Relaxed structures: Ccce AuSn4(010) on I-42d AgInTe2(001)

1 cell of AuSn4(010) on 1 of AgInTe2(001), with [001] along [100]; the film is strained by −0.3% and −0.5% in the plane and +0.7% along its normal. The learned potential PET-MAD placed the film on the substrate, for up to three pairs of terminations. DFT then relaxed up to 6 Å on each side of the interface, with the rest of the substrate held and the rest of the film rigid, and the same atoms of each slab alone.

The interface (7 Ag, 4 Au, 7 In, 16 Sn and 14 Te atoms), relaxed in r2SCAN+rVV10:
48
Lattice="6.4964 0 0 0 6.4964 0 0 0 48" pbc="T T F"
Te 4.595 5.431 7.353
Ag 4.149 3.596 9.216
In 5.988 6.089 9.514
Te 1.646 4.731 10.657
Te 4.761 1.645 10.975
In 0.046 3.262 12.445
Ag 3.062 6.338 12.414
Te 1.624 1.596 14.01
Te 4.872 4.9 14.01
Ag 0 0 15.596
In 3.248 3.248 15.596
Te 4.9 1.624 17.182
Te 1.596 4.872 17.182
In 3.248 0 18.769
Ag 0 3.248 18.769
Te 1.624 1.652 20.355
Te 4.872 4.845 20.355
In 0 0 21.941
Ag 3.248 3.248 21.941
Te 4.845 1.624 23.528
Te 1.652 4.872 23.528
Ag 3.181 0.059 25.128
In 0.008 3.274 25.109
Te 1.436 1.487 26.741
Te 4.825 4.891 26.663
In 3.641 2.715 28.056
Ag 6.091 0.141 28.458
Te 1.798 4.755 29.456
Au 4.742 1.759 30.254
Sn 0.507 2.851 31.325
Sn 2.542 0.582 31.42
Sn 3.89 4.005 31.554
Sn 5.904 6.195 31.576
Sn 0.053 4.007 34.153
Sn 5.42 0.817 34.325
Sn 3.306 2.987 34.332
Sn 2.168 6.179 34.258
Au 1.091 1.907 35.839
Au 4.339 5.152 35.83
Sn 3.262 0.829 37.364
Sn 5.417 2.984 37.358
Sn 2.163 4.085 37.401
Sn 0.013 6.229 37.411
Sn 5.785 0.514 40.217
Sn 2.88 3.307 40.2
Sn 5.723 3.349 40.25
Sn 2.948 0.468 40.255
Au 1.087 5.157 40.68

The strained slab of Ccce AuSn4(010) alone (4 Au and 16 Sn atoms), relaxed in r2SCAN+rVV10:
20
Lattice="6.4964 0 0 0 6.4964 0 0 0 23.04" pbc="T T F"
Au 4.406 1.788 6.651
Sn 6.223 3.624 7.133
Sn 2.59 6.449 7.136
Sn 2.579 3.597 7.221
Sn 6.234 6.476 7.221
Sn 5.481 0.714 10.006
Sn 3.33 2.858 10.004
Sn 0.087 3.965 10.01
Sn 2.228 6.107 10.014
Au 1.156 1.788 11.527
Au 4.404 5.033 11.518
Sn 5.482 2.865 13.046
Sn 3.328 0.71 13.052
Sn 2.228 3.967 13.089
Sn 0.078 6.11 13.099
Sn 3.014 0.35 15.943
Sn 5.851 0.395 15.905
Sn 2.946 3.188 15.887
Sn 5.788 3.231 15.937
Au 1.153 5.038 16.368
